Relaxed surfaces of WTa7 (Pm-3)

Miller indices refer to the conventional cell with roughly a = 5.2 Å. A slab's termination, or an adsorbate's site, needn't be the most stable one. Unless it was free, the lattice is the bulk crystal's, which may come from another functional.

A (211) slab (35 Ta and 5 W atoms), relaxed in r2SCAN+rVV10:
40
Lattice="7.4067 0 0 0 9.0713 0 0 0 24.5311" pbc="T T F"
Ta 5.947 6.881 7.744
Ta 1.196 2.503 7.755
Ta 3.793 1.425 7.983
Ta 5.653 3.561 8.088
W 3.633 5.799 8.097
Ta 2.021 7.983 8.084
Ta 0.767 5.314 8.621
Ta 6.62 0.842 8.669
Ta 2.762 3.792 9.651
Ta 4.637 8.347 9.674
Ta 0.001 7.558 10.05
Ta 1.927 0.726 10.071
Ta 5.537 5.249 10.139
W 0.01 3.014 10.158
Ta 4.616 2.215 10.677
Ta 2.804 6.789 10.678
Ta 6.497 0.769 11.746
Ta 0.898 5.304 11.71
Ta 1.833 2.262 12.238
W 3.703 0 12.266
Ta 3.703 4.536 12.266
Ta 5.573 6.81 12.293
Ta 6.509 3.767 12.821
Ta 0.909 8.302 12.785
Ta 4.602 2.282 13.853
Ta 2.791 6.857 13.854
Ta 1.87 3.823 14.392
W 7.397 6.057 14.373
Ta 7.406 1.513 14.481
Ta 5.48 8.345 14.46
Ta 2.769 0.724 14.857
Ta 4.645 5.279 14.88
Ta 6.64 3.758 15.91
Ta 0.786 8.229 15.862
Ta 5.386 1.088 16.447
W 3.774 3.272 16.434
Ta 1.753 5.51 16.443
Ta 3.613 7.647 16.549
Ta 1.46 2.191 16.787
Ta 6.211 6.568 16.776

A (210) slab (70 Ta and 10 W atoms), relaxed in r2SCAN+rVV10:
80
Lattice="10.4747 0 0 0 11.711 0 0 0 26.611" pbc="T T F"
W 0 0.149 7.715
Ta 0 4.963 8.231
Ta 5.237 4.912 8.264
Ta 2.596 3.541 8.51
Ta 7.879 3.541 8.51
Ta 2.408 0.317 8.617
Ta 8.067 0.317 8.617
Ta 2.616 6.253 8.661
Ta 7.858 6.253 8.661
Ta 1.278 9.395 8.833
Ta 9.197 9.395 8.833
Ta 3.914 9.252 8.868
Ta 6.561 9.252 8.868
Ta 0 2.438 9.301
Ta 5.237 2.511 9.366
W 0 7.023 9.81
W 5.237 7 9.825
Ta 5.237 11.69 10.236
Ta 0 0.024 10.463
Ta 2.605 1.818 10.842
Ta 7.87 1.818 10.842
Ta 1.305 4.665 10.956
Ta 3.927 4.682 10.985
Ta 6.547 4.682 10.985
Ta 9.17 4.665 10.956
Ta 2.616 7.559 10.956
Ta 7.859 7.559 10.956
Ta 2.634 10.546 11.016
Ta 7.84 10.546 11.016
Ta 0 9.35 11.627
Ta 5.237 9.375 11.585
W 0 2.322 12.148
W 5.237 2.321 12.094
Ta 0 7.022 12.733
Ta 5.237 7.037 12.753
Ta 2.624 2.935 13.248
Ta 7.851 2.935 13.248
Ta 3.944 0.004 13.287
Ta 6.53 0.004 13.287
Ta 2.619 5.856 13.306
Ta 7.856 5.856 13.306
Ta 1.293 11.707 13.324
Ta 9.182 11.707 13.324
Ta 2.613 8.776 13.363
Ta 7.861 8.776 13.363
Ta 0 4.674 13.858
Ta 5.237 4.689 13.878
W 0 9.39 14.517
W 5.237 9.389 14.463
Ta 0 2.336 15.026
Ta 5.237 2.361 14.984
Ta 2.603 1.165 15.595
Ta 7.872 1.165 15.595
Ta 1.31 7.029 15.626
Ta 9.165 7.029 15.626
Ta 2.621 4.152 15.655
Ta 7.853 4.152 15.655
Ta 3.933 7.046 15.655
Ta 6.542 7.046 15.655
Ta 2.632 9.893 15.769
Ta 7.842 9.893 15.769
Ta 5.237 11.687 16.148
Ta 0 0.021 16.375
W 0 4.711 16.786
W 5.237 4.688 16.801
Ta 0 9.2 17.245
Ta 5.237 9.273 17.31
Ta 1.324 2.459 17.743
Ta 9.151 2.459 17.743
Ta 3.96 2.316 17.778
Ta 6.515 2.316 17.778
Ta 2.621 5.458 17.95
Ta 7.854 5.458 17.95
Ta 2.829 11.394 17.994
Ta 7.645 11.394 17.994
Ta 2.641 8.17 18.101
Ta 7.833 8.17 18.101
Ta 0 6.799 18.347
Ta 5.237 6.748 18.38
W 5.237 11.562 18.896

A (201) slab (70 Ta and 10 W atoms), relaxed in r2SCAN+rVV10:
80
Lattice="5.2373 0 0 0 23.422 0 0 0 26.611" pbc="T T F"
Ta 2.619 1.056 7.681
Ta 2.619 8.076 8.243
Ta 2.619 19.852 8.241
W 0 9.355 8.609
Ta 0 18.575 8.622
Ta 0 0.77 8.69
Ta 0 6.778 8.652
Ta 0 12.583 8.683
W 0 21.202 8.666
Ta 1.302 15.224 8.825
Ta 3.936 15.224 8.825
Ta 1.347 3.36 8.867
Ta 3.891 3.36 8.867
Ta 2.619 10.376 9.342
Ta 2.619 22.181 9.351
Ta 2.619 5.851 9.705
Ta 2.619 17.619 9.697
Ta 2.619 12.873 10.198
Ta 2.619 1.14 10.506
Ta 0 11.057 10.806
Ta 0 5.312 10.941
W 0 14.058 10.928
Ta 0 17.099 10.893
Ta 1.307 8.176 11.02
Ta 3.93 8.176 11.02
Ta 1.302 19.941 11.013
Ta 3.936 19.941 11.013
Ta 0 22.837 11.021
W 0 2.329 11.106
Ta 2.619 15.214 11.506
Ta 2.619 3.506 11.61
Ta 2.619 10.575 12.109
Ta 2.619 22.256 12.243
Ta 2.619 5.875 12.713
Ta 2.619 17.612 12.663
Ta 1.297 12.902 13.22
Ta 3.94 12.902 13.22
Ta 0 15.831 13.223
Ta 0 4.125 13.34
W 0 7.027 13.306
Ta 0 9.929 13.271
W 0 18.738 13.306
Ta 1.297 1.151 13.391
Ta 3.94 1.151 13.391
Ta 0 21.644 13.388
Ta 2.619 8.178 13.898
Ta 2.619 19.863 13.948
Ta 2.619 15.219 14.368
Ta 2.619 3.478 14.502
Ta 2.619 10.548 15.001
Ta 2.619 22.261 15.105
W 0 11.724 15.505
Ta 1.307 5.877 15.591
Ta 3.93 5.877 15.591
Ta 0 14.638 15.59
Ta 1.302 17.534 15.598
Ta 3.936 17.534 15.598
Ta 0 8.741 15.67
Ta 0 20.376 15.718
W 0 23.417 15.683
Ta 0 2.996 15.805
Ta 2.619 12.913 16.105
Ta 2.619 1.18 16.413
Ta 2.619 8.202 16.906
Ta 2.619 19.856 16.914
Ta 2.619 3.677 17.269
Ta 2.619 15.294 17.26
Ta 1.347 10.693 17.744
Ta 3.891 10.693 17.744
Ta 1.302 22.251 17.786
Ta 3.936 22.251 17.786
Ta 0 1.47 17.928
Ta 0 13.283 17.921
W 0 16.273 17.945
W 0 4.698 18.002
Ta 0 7.275 17.959
Ta 0 18.901 17.989
Ta 2.619 5.977 18.368
Ta 2.619 17.623 18.37
Ta 2.619 12.997 18.93

A (100) slab (21 Ta and 3 W atoms), relaxed in r2SCAN+rVV10 with the first 8 atoms held:
24
Lattice="5.2373 0 0 0 5.2373 0 0 0 29.2909" pbc="T T F"
Ta 1.298 0 12.687
Ta 3.94 0 12.687
Ta 2.619 2.619 12.687
Ta 0 2.619 14.008
W 0 0 15.306
Ta 2.619 1.298 15.306
Ta 2.619 3.94 15.306
Ta 0 2.619 16.604
Ta 2.619 2.619 7.374
Ta 1.342 0 7.723
Ta 3.896 0 7.723
Ta 0 2.619 8.653
W 0 0 10.126
Ta 2.619 1.313 10.084
Ta 2.619 3.924 10.084
Ta 0 2.619 11.344
Ta 1.292 0 17.924
Ta 3.945 0 17.924
Ta 2.619 2.619 17.9
Ta 0 2.619 19.268
Ta 2.619 1.314 20.419
Ta 2.619 3.924 20.419
W 0 0 20.632
Ta 0 2.619 21.785

A (221) slab (84 Ta and 12 W atoms), relaxed in r2SCAN+rVV10:
96
Lattice="11.711 0 0 -4.6844 14.0532 0 0 0 25.3903" pbc="T T F"
Ta 2.165 1.341 7.681
Ta 7.802 1.256 7.74
W 4.647 1.752 7.738
Ta -1.422 5.206 8.241
Ta -3.723 12.284 8.26
Ta 10.557 0.872 8.447
Ta 3.523 4.299 8.411
Ta 5.81 5.955 8.415
Ta 3.762 12.81 8.369
Ta 8.172 8.037 8.499
Ta 1.292 11.505 8.54
Ta 1.038 6.08 8.891
Ta -1.262 13.226 8.976
Ta 6.458 3.024 9.165
Ta 0.715 3.143 9.17
Ta 4.081 9.899 9.172
W 9.312 3.043 9.272
Ta -1.685 10.106 9.286
W 6.936 10.15 9.37
Ta 3.385 6.942 9.74
Ta 1.169 14.044 9.669
Ta -1.195 7.427 9.971
Ta 1.237 9.269 10.02
Ta 1.178 0.398 10.071
Ta 3.558 2.194 10.117
Ta 8.158 5.75 10.064
Ta 5.864 12.754 10.161
Ta 5.809 7.776 10.531
Ta 8.213 0.746 10.587
Ta -0.618 4.63 10.942
Ta 5.293 4.695 10.904
W 0.027 11.684 10.945
Ta 3.017 11.731 10.904
W 2.315 4.663 10.957
Ta -2.904 11.653 11.02
Ta 10.539 1.552 11.421
Ta 8.187 8.566 11.444
Ta 5.862 1.955 11.84
Ta 8.187 3.741 11.824
Ta 1.093 7.242 11.772
Ta 3.478 9.001 11.755
Ta 3.523 0.173 11.868
Ta 5.882 10.769 11.872
Ta 1.184 2.333 12.263
Ta -1.158 9.323 12.273
Ta 4.061 6.233 12.655
W 7.011 6.247 12.664
Ta -1.785 6.28 12.677
Ta 1.785 13.239 12.713
Ta -4.061 13.285 12.735
W 4.7 13.271 12.726
Ta 3.501 3.133 13.127
Ta 1.158 10.195 13.117
Ta 1.161 5.292 13.522
Ta 5.829 8.749 13.518
Ta 8.208 1.724 13.566
Ta 10.534 3.51 13.551
Ta -3.478 10.518 13.635
Ta -1.093 12.277 13.618
Ta 3.524 10.952 13.946
Ta 5.856 3.913 13.969
W 2.369 0.802 14.433
Ta 5.302 0.835 14.449
W -0.027 7.834 14.445
Ta 2.904 7.866 14.37
Ta 11.103 0.77 14.486
Ta 8.694 7.788 14.486
Ta 8.182 4.719 14.803
Ta 5.902 11.743 14.86
Ta 5.847 6.764 15.229
Ta 1.126 3.271 15.274
Ta 3.507 5.067 15.319
Ta 3.553 13.768 15.327
Ta -1.237 10.249 15.37
Ta 1.195 12.091 15.419
Ta -1.169 5.474 15.722
Ta -3.385 12.576 15.651
W 4.775 9.368 16.02
W 7.083 2.422 16.118
Ta 1.685 9.412 16.104
Ta 3.969 2.322 16.22
Ta 9.938 2.441 16.225
Ta 7.63 9.619 16.219
Ta 1.262 6.293 16.415
Ta -1.038 13.438 16.499
Ta 5.839 4.593 16.943
Ta -1.292 8.013 16.85
Ta 3.539 11.481 16.891
Ta 1.161 1.166 16.979
Ta 7.949 6.708 17.021
Ta 5.901 13.563 16.975
Ta 6.106 0.259 17.149
Ta 3.723 7.234 17.13
W 0.038 3.713 17.653
Ta 2.52 4.125 17.709
Ta 8.594 4.209 17.651

A (311) slab (98 Ta and 14 W atoms), relaxed in r2SCAN+rVV10:
112
Lattice="12.8288 0 0 -4.2763 14.1827 0 0 0 25.9538" pbc="T T F"
Ta 6.468 13.45 7.616
Ta 8.955 12.455 7.926
Ta 11.135 5.338 8.016
Ta 6.678 10.663 8.1
Ta 8.755 3.27 8.163
Ta 1.499 5.762 8.153
Ta -0.694 12.864 8.16
W 1.907 0.671 8.292
W -0.234 7.72 8.283
Ta 3.4 2.952 8.651
Ta 1.238 9.959 8.685
Ta 0.515 3.247 8.786
Ta 6.542 4.645 8.82
Ta -1.668 10.315 8.808
Ta 4.423 11.81 8.834
Ta 6.397 1.854 8.905
Ta 4.224 8.926 8.909
Ta 8.976 0.626 9.38
Ta 6.719 7.806 9.401
Ta 12.31 0.843 9.493
Ta 4.355 6.008 9.566
Ta 10.223 7.947 9.614
Ta 2.2 13.103 9.582
W 10.698 3.23 9.802
W 8.551 10.327 9.853
Ta 9.08 5.632 10.194
Ta 4.283 0.355 10.255
Ta -0.573 5.708 10.276
Ta 2.138 7.439 10.259
Ta 6.965 12.739 10.308
Ta -2.737 12.785 10.273
Ta 2.141 4.537 10.61
Ta -0.002 11.625 10.589
Ta 4.83 3.296 10.904
Ta 2.681 10.392 10.91
Ta 2.105 1.609 11.012
Ta 8.047 3.353 10.99
Ta 5.882 10.44 10.989
Ta -0.031 8.685 11.069
W 6.427 5.77 11.382
W 4.273 12.856 11.431
Ta 6.928 1.088 11.729
Ta 10.173 1.114 11.745
Ta 4.771 8.185 11.74
Ta 7.998 8.217 11.705
Ta -0.011 2.95 11.806
Ta -2.145 10.044 11.813
Ta 12.815 0.035 12.253
Ta 10.649 7.105 12.255
Ta 10.719 4.218 12.602
Ta 0.533 5.998 12.644
Ta 3.761 5.955 12.59
Ta 8.569 11.301 12.61
Ta -1.587 13.098 12.636
Ta 1.611 13.052 12.583
W 4.277 1.292 12.968
W 2.138 8.378 12.986
Ta 5.881 3.672 13.31
Ta 3.725 10.755 13.318
Ta 6.398 12.552 13.344
Ta 2.653 3.715 13.364
Ta 8.524 5.452 13.351
Ta 0.527 10.801 13.371
Ta 8.594 2.565 13.699
Ta 6.428 9.635 13.701
Ta 6.426 6.72 14.148
Ta 4.284 13.808 14.141
Ta 1.643 1.485 14.214
Ta 11.245 1.454 14.249
Ta -0.514 8.582 14.224
Ta 9.07 8.556 14.209
W -2.134 10.997 14.523
W -0.012 3.9 14.572
Ta 6.445 0.985 14.885
Ta 4.31 8.061 14.942
Ta -1.633 6.318 14.964
Ta 1.584 6.375 15.049
Ta -3.744 13.413 14.965
Ta -0.543 13.461 15.044
Ta 4.274 5.133 15.344
Ta 2.141 12.227 15.365
Ta 8.002 11.114 15.646
Ta 4.277 2.232 15.694
Ta 6.988 3.962 15.677
Ta 2.132 9.315 15.699
Ta 4.875 11.068 15.681
Ta 10.163 4.038 15.76
W 6.416 13.526 16.1
W 8.545 6.44 16.152
Ta 9.02 1.723 16.34
Ta 2.059 3.662 16.387
Ta -0.062 10.749 16.372
Ta 6.933 8.827 16.46
Ta -0.305 1.864 16.552
Ta -2.561 9.044 16.574
Ta 2.191 0.744 17.045
Ta 0.017 7.816 17.049
Ta -0.127 5.025 17.134
Ta -2.285 12.042 17.12
Ta 3.806 13.538 17.146
Ta 5.9 6.423 17.168
Ta 3.015 6.718 17.303
Ta 0.9 13.894 17.269
W 6.648 1.95 17.671
W 4.507 8.999 17.662
Ta 4.915 3.908 17.801
Ta 10.488 6.401 17.791
Ta 2.833 10.989 17.793
Ta 8.108 4.332 17.937
Ta 8.289 13.19 17.854
Ta 6.012 11.397 18.028
Ta 8.499 10.403 18.338

A (210) slab (35 Ta and 5 W atoms), relaxed in r2SCAN+rVV10 with the first 16 atoms held:
40
Lattice="5.2373 0 0 0 11.711 0 0 0 26.0307" pbc="T T F"
Ta 0 4.674 10.974
W 0 9.369 11.554
Ta 0 2.353 12.134
Ta 2.619 1.171 12.725
Ta 2.619 4.104 12.736
Ta 1.298 7.027 12.725
Ta 3.94 7.027 12.725
Ta 2.619 9.949 12.715
Ta 0 11.701 13.316
W 0 4.684 13.896
Ta 0 9.379 14.477
Ta 1.298 2.342 15.067
Ta 3.94 2.342 15.067
Ta 2.619 5.265 15.057
Ta 2.619 8.198 15.067
Ta 2.619 11.131 15.078
Ta 0 0.233 7.686
Ta 2.619 10.596 7.951
Ta 2.619 1.57 8.061
Ta 2.619 7.322 8.124
Ta 1.323 4.614 8.269
Ta 3.914 4.614 8.269
Ta 0 9.537 8.83
W 0 2.331 9.221
Ta 0 7.023 9.655
Ta 2.619 8.865 10.253
Ta 1.304 0.014 10.417
Ta 3.933 0.014 10.417
Ta 2.619 2.868 10.369
Ta 2.619 5.869 10.42
Ta 0 6.985 15.605
W 0 11.697 16.249
Ta 0 4.549 16.718
Ta 1.275 9.327 17.244
Ta 3.963 9.327 17.244
Ta 2.619 0.766 17.356
Ta 2.619 6.621 17.447
Ta 2.619 3.504 17.491
Ta 0 2.059 17.791
W 0 6.86 18.238

A (311) slab (49 Ta and 7 W atoms), relaxed in r2SCAN+rVV10 with the first 20 atoms held:
56
Lattice="7.4067 0 0 3.7033 12.2826 0 0 0 25.5625" pbc="T T F"
Ta 6.489 2.52 10.999
Ta 5.555 5.588 11.014
Ta 6.473 8.661 10.999
W 3.703 7.816 11.398
Ta 4.621 0.83 11.796
Ta 8.341 6.971 11.796
Ta 9.258 10.044 11.782
Ta 0 0 12.187
Ta 1.852 2.238 12.593
Ta 2.769 5.311 12.579
Ta 6.489 11.453 12.579
W 7.407 4.466 12.977
Ta 4.637 3.621 13.375
Ta 5.555 6.695 13.361
Ta 4.621 9.763 13.375
Ta 7.407 8.933 13.766
Ta 6.473 1.962 14.158
Ta 2.786 8.103 14.158
Ta 9.258 11.171 14.172
W 3.703 1.117 14.556
Ta 3.78 10.085 7.617
Ta 5.454 12.171 7.9
Ta 6.531 9.49 8.103
Ta 2.279 3.125 8.151
W 7.324 2.068 8.291
Ta 5.578 4.178 8.681
Ta 4.455 1.457 8.765
Ta 4.77 7.654 8.822
Ta 7.423 6.65 8.946
Ta 9.323 8.789 9.383
Ta 10.139 12.037 9.471
Ta 2.866 5.912 9.591
W 7.415 11.194 9.833
Ta 1.807 1.081 10.228
Ta 8.297 4.233 10.275
Ta 4.621 10.351 10.292
Ta 3.68 3.363 10.6
Ta 0.923 0.264 14.905
Ta 8.314 6.44 14.927
Ta 1.772 3.348 15.014
Ta 3.706 5.569 15.357
Ta 6.504 4.716 15.696
Ta 5.611 7.823 15.711
Ta 6.48 10.88 15.753
W 3.727 10.049 16.153
Ta 4.501 3.029 16.372
Ta 8.36 9.128 16.391
Ta 5.541 0.206 16.497
Ta 7.348 2.262 17.009
Ta 2.584 1.319 17.09
Ta 2.919 7.515 17.172
Ta 1.828 4.823 17.278
W 7.464 6.861 17.689
Ta 5.044 5.84 17.813
Ta 4.35 11.886 17.768
Ta 5.597 8.936 17.98

A (110) slab (21 Ta and 3 W atoms), relaxed in r2SCAN+rVV10 with the first 8 atoms held:
24
Lattice="5.2373 0 0 0 7.4067 0 0 0 25.0925" pbc="T T F"
Ta 1.298 1.852 11.153
Ta 3.94 1.852 11.153
Ta 0 4.637 12.071
Ta 2.619 6.489 12.087
W 0 0 13.005
Ta 2.619 3.703 13.005
Ta 2.619 0.918 13.923
Ta 0 2.769 13.939
Ta 1.311 5.453 7.789
Ta 3.927 5.453 7.789
Ta 2.619 2.673 8.346
Ta 0 1.073 8.36
Ta 2.619 0.063 9.261
W 0 3.594 9.319
Ta 2.619 4.57 10.241
Ta 0 6.519 10.227
Ta 1.307 5.577 14.779
Ta 3.931 5.577 14.779
Ta 0 0.776 15.728
Ta 2.619 2.922 15.732
W 0 3.613 16.642
Ta 2.619 0.061 16.749
Ta 2.619 4.881 17.409
Ta 0 6.086 17.406

A (100) slab (21 Ta and 3 W atoms), relaxed in r2SCAN+rVV10 with the first 8 atoms held:
24
Lattice="5.2373 0 0 0 5.2373 0 0 0 29.3144" pbc="T T F"
W 0 0 12.687
Ta 2.619 1.298 12.687
Ta 2.619 3.94 12.687
Ta 0 2.619 13.985
Ta 1.298 0 15.306
Ta 3.94 0 15.306
Ta 2.619 2.619 15.306
Ta 0 2.619 16.627
W 0 0 7.654
Ta 2.619 1.257 7.652
Ta 2.619 3.981 7.652
Ta 0 2.619 8.539
Ta 1.297 0 10.127
Ta 3.94 0 10.127
Ta 2.619 2.619 10.076
Ta 0 2.619 11.354
W 0 0 17.875
Ta 2.619 1.309 17.928
Ta 2.619 3.928 17.928
Ta 0 2.619 19.242
Ta 1.292 0 20.353
Ta 3.946 0 20.353
Ta 2.619 2.619 20.754
Ta 0 2.619 21.777

A (301) slab (98 Ta and 14 W atoms), relaxed in r2SCAN+rVV10:
112
Lattice="5.2373 0 0 0 33.1238 0 0 0 26.4933" pbc="T T F"
Ta 1.31 32.343 7.785
Ta 3.927 32.343 7.785
Ta 0 29.72 7.948
Ta 0 12.923 7.998
Ta 2.619 8.764 8.087
Ta 2.619 25.229 8.098
Ta 2.619 1.658 8.192
W 0 10.143 8.315
W 0 26.56 8.3
Ta 2.619 18.132 8.451
Ta 0 7.53 8.626
Ta 0 23.999 8.668
Ta 2.619 11.158 8.927
Ta 2.619 27.647 8.9
Ta 1.33 4.071 9.288
Ta 3.908 4.071 9.288
Ta 1.347 20.605 9.317
Ta 3.89 20.605 9.317
Ta 2.619 30.222 9.442
Ta 0 1.354 9.46
Ta 0 18.007 9.482
Ta 2.619 13.603 9.648
Ta 2.619 6.697 9.765
W 0 14.907 9.799
Ta 2.619 23.2 9.824
W 0 31.482 10.007
Ta 0 28.501 10.273
Ta 0 12.026 10.418
Ta 2.619 16.097 10.392
Ta 2.619 32.709 10.408
Ta 1.302 9.153 10.827
Ta 3.935 9.153 10.827
Ta 1.308 25.682 10.841
Ta 3.929 25.682 10.841
Ta 0 6.295 11.052
Ta 0 22.829 11.113
Ta 2.619 2.1 11.156
Ta 2.619 18.608 11.223
W 0 3.324 11.624
Ta 2.619 28.206 11.626
Ta 2.619 11.607 11.729
W 0 19.873 11.663
Ta 2.619 4.582 11.945
Ta 0 16.939 11.945
Ta 0 0.439 12
Ta 2.619 21.114 12.003
Ta 1.289 14.084 12.405
Ta 3.948 14.084 12.405
Ta 1.301 30.675 12.424
Ta 3.936 30.675 12.424
Ta 2.619 7.082 12.744
Ta 2.619 23.619 12.799
Ta 0 11.137 12.919
Ta 0 27.723 12.858
Ta 2.619 0.026 13.239
W 0 8.281 13.247
W 0 24.843 13.247
Ta 2.619 16.536 13.254
Ta 0 5.425 13.575
Ta 0 21.963 13.636
Ta 2.619 9.48 13.75
Ta 2.619 26.066 13.694
Ta 1.289 2.477 14.089
Ta 3.948 2.477 14.089
Ta 1.301 19.011 14.069
Ta 3.936 19.011 14.069
Ta 2.619 11.98 14.548
Ta 0 16.123 14.493
Ta 2.619 28.572 14.49
Ta 0 32.747 14.548
Ta 2.619 4.955 14.764
W 0 29.812 14.831
W 0 13.238 14.87
Ta 2.619 21.48 14.868
Ta 2.619 14.462 15.338
Ta 2.619 31.077 15.27
Ta 0 10.266 15.441
Ta 0 26.857 15.381
Ta 1.302 7.409 15.666
Ta 3.935 7.409 15.666
Ta 1.308 24.004 15.652
Ta 3.929 24.004 15.652
Ta 2.619 0.465 16.101
Ta 0 4.536 16.076
Ta 2.619 16.977 16.086
Ta 0 21.184 16.22
W 0 18.204 16.487
W 0 1.655 16.694
Ta 2.619 9.865 16.728
Ta 2.619 26.485 16.669
Ta 2.619 2.959 16.846
Ta 0 15.208 17.034
Ta 0 31.679 17.012
Ta 2.619 19.464 17.052
Ta 1.33 12.491 17.205
Ta 3.908 12.491 17.205
Ta 1.347 29.081 17.177
Ta 3.89 29.081 17.177
Ta 2.619 5.404 17.566
Ta 2.619 22.039 17.594
Ta 0 25.687 17.825
Ta 0 9.032 17.868
Ta 2.619 31.554 18.042
W 0 6.419 18.178
W 0 23.126 18.193
Ta 2.619 14.904 18.301
Ta 2.619 7.797 18.406
Ta 2.619 24.457 18.395
Ta 0 3.639 18.495
Ta 0 19.966 18.546
Ta 1.31 17.342 18.708
Ta 3.927 17.342 18.708

A (201) slab (35 Ta and 5 W atoms), relaxed in r2SCAN+rVV10 with the first 16 atoms held:
40
Lattice="5.2373 0 0 0 11.711 0 0 0 26.0202" pbc="T T F"
W 0 2.342 10.963
Ta 0 5.265 10.974
Ta 1.298 8.198 10.963
Ta 3.94 8.198 10.963
Ta 0 11.131 10.953
Ta 2.619 3.503 11.544
Ta 2.619 10.54 12.134
Ta 2.619 5.866 12.725
Ta 1.298 1.171 13.306
Ta 3.94 1.171 13.306
Ta 0 4.104 13.295
W 0 7.027 13.306
Ta 0 9.949 13.316
Ta 2.619 8.187 13.886
Ta 2.619 3.513 14.477
Ta 2.619 10.55 15.067
Ta 2.619 1.022 7.605
Ta 2.619 8.039 8.218
Ta 0 0.725 8.594
W 0 9.408 8.613
Ta 0 6.76 8.656
Ta 1.35 3.359 8.785
Ta 3.887 3.359 8.785
Ta 2.619 10.418 9.272
Ta 2.619 5.837 9.705
Ta 2.619 1.127 10.413
W 0 0.013 15.602
Ta 1.305 5.881 15.588
Ta 3.933 5.881 15.588
Ta 0 8.717 15.66
Ta 0 2.992 15.755
Ta 2.619 1.184 16.351
Ta 2.619 8.185 16.875
Ta 2.619 3.668 17.247
Ta 1.293 10.55 17.743
Ta 3.944 10.55 17.743
Ta 0 1.469 17.874
W 0 4.708 17.976
Ta 0 7.291 17.983
Ta 2.619 5.964 18.364
